Relaxed crystal structures

Li2Ta3N5 (C2/m), relaxed in PBEsol:
{"group": "C2/m", "cell": {"a": 9.752, "b": 4.187, "c": 9.586, "beta": 90.87}, "sites": [["Li", "4i", 0.0433, 0, 0.347], ["Li", "4i", 0.1475, 0, 0.0478], ["Ta", "4i", 0.2622, 0, 0.7547], ["Ta", "4i", 0.3561, 0, 0.4523], ["Ta", "4i", 0.4456, 0, 0.144], ["N", "4i", 0.0672, 0, 0.8441], ["N", "4i", 0.1529, 0, 0.549], ["N", "4i", 0.249, 0, 0.2492], ["N", "4i", 0.3605, 0, 0.9468], ["N", "4i", 0.4539, 0, 0.653]]}

TiTaN (Pmn21), relaxed in r2SCAN:
{"group": "Pmn2_1", "cell": {"a": 2.969, "b": 4.796, "c": 5.35}, "sites": [["Ti", "2a", 0, -0.0071, 0.325], ["Ta", "2a", 0, 0.5061, 0.6405], ["N", "2a", 0, 0.761, -0.0217]]}
